Relaxed structures: P-6m2 NbN(10-10) on Fd-3m MgAl2O4(100)

4 cells of NbN(10-10) on 1 of MgAl2O4(100), with [1-210] along [011]; the film is strained by −0.8% and −3.3% in the plane and +1.2% along its normal. The learned potential PET-MAD placed the film on the substrate, for up to three pairs of terminations. DFT then relaxed up to 6 Å on each side of the interface, with the rest of the substrate held and the rest of the film rigid, and the same atoms of each slab alone.

The slab of Fd-3m MgAl2O4(100) alone (18 Al, 9 Mg and 36 O atoms), relaxed in r2SCAN+rVV10:
63
Lattice="5.7005 0 0 0 5.7005 0 0 0 32" pbc="T T F"
O 1.285 3.203 6.518
O 4.088 4.568 7.067
Al 5.66 3.941 7.152
Mg 2.751 3.095 7.689
O 5.614 1.124 8.763
Al 4.183 5.614 8.801
O 2.785 1.272 8.868
O 0.094 4.374 8.893
Al 1.347 0.054 9.127
O 2.715 4.439 9.138
Mg 0.008 2.702 9.932
O 4.086 0.012 10.811
O 1.56 0.078 10.93
Al 2.87 1.448 10.955
Al 2.835 4.282 10.976
O 1.573 2.844 11.078
O 4.125 2.849 11.056
Mg 5.639 5.698 11.978
O 2.85 1.578 12.869
O 2.85 4.122 12.869
Al 1.425 2.85 12.977
Al 4.275 2.85 12.977
O 0 1.578 13.086
O 0 4.122 13.086
Mg 2.85 0 13.985
O 1.272 2.85 14.884
O 4.429 2.85 14.884
Al 0 1.425 14.993
Al 0 4.275 14.993
O 1.272 0 15.101
O 4.429 0 15.101
Mg 2.85 2.85 16
O 0 1.272 16.9
O 0 4.429 16.9
Al 1.425 0 17.008
Al 4.275 0 17.008
O 2.85 1.272 17.116
O 2.85 4.429 17.116
Mg 0 2.85 18.016
O 1.578 0 18.915
O 4.122 0 18.915
Al 2.85 1.425 19.023
Al 2.85 4.275 19.023
O 1.578 2.85 19.132
O 4.122 2.85 19.132
Mg 0.003 5.638 20.028
O 2.856 1.57 20.926
Al 1.421 2.834 21.031
O 2.85 4.127 20.95
O 5.628 1.559 21.074
Al 4.253 2.87 21.056
O 5.691 4.084 21.193
Mg 3.001 0.009 22.082
Al 5.65 1.346 22.878
O 1.265 2.713 22.868
O 1.328 0.093 23.116
O 4.425 2.784 23.122
Al 0.089 4.181 23.209
O 4.583 5.615 23.246
Mg 2.603 2.752 24.331
O 1.109 4.093 24.932
Al 1.739 5.661 24.866
O 2.489 1.279 25.486

The strained slab of P-6m2 NbN(10-10) alone (20 N and 20 Nb atoms), relaxed in r2SCAN+rVV10:
40
Lattice="5.7005 0 0 0 5.7005 0 0 0 25.6" pbc="T T F"
N 1.758 2.801 7.29
N 4.608 2.802 7.29
N 1.758 5.652 7.289
N 4.607 5.652 7.291
Nb 0.333 1.378 7.922
Nb 3.184 1.378 7.921
Nb 0.334 4.229 7.922
Nb 3.184 4.228 7.922
N 0.335 2.8 9.687
N 3.185 2.8 9.686
N 0.335 5.65 9.688
N 3.185 5.65 9.686
Nb 1.76 1.375 10.55
Nb 1.76 4.226 10.55
Nb 4.61 4.226 10.55
Nb 4.611 1.375 10.55
N 1.762 2.801 12.266
N 4.612 2.801 12.266
N 1.762 5.651 12.266
N 4.612 5.651 12.266
Nb 0.334 1.376 13.138
Nb 3.184 1.376 13.138
Nb 0.334 4.226 13.138
Nb 3.184 4.226 13.138
N 0.33 2.801 14.851
N 3.181 2.801 14.851
N 0.33 5.651 14.851
N 3.181 5.651 14.851
Nb 1.756 1.376 15.729
Nb 4.606 1.376 15.729
Nb 1.756 4.226 15.729
Nb 4.606 4.226 15.729
N 1.756 2.801 17.412
N 4.606 2.801 17.412
N 1.756 5.652 17.412
N 4.606 5.652 17.412
Nb 0.332 1.38 18.311
Nb 3.182 1.38 18.311
Nb 0.332 4.23 18.311
Nb 3.182 4.23 18.311
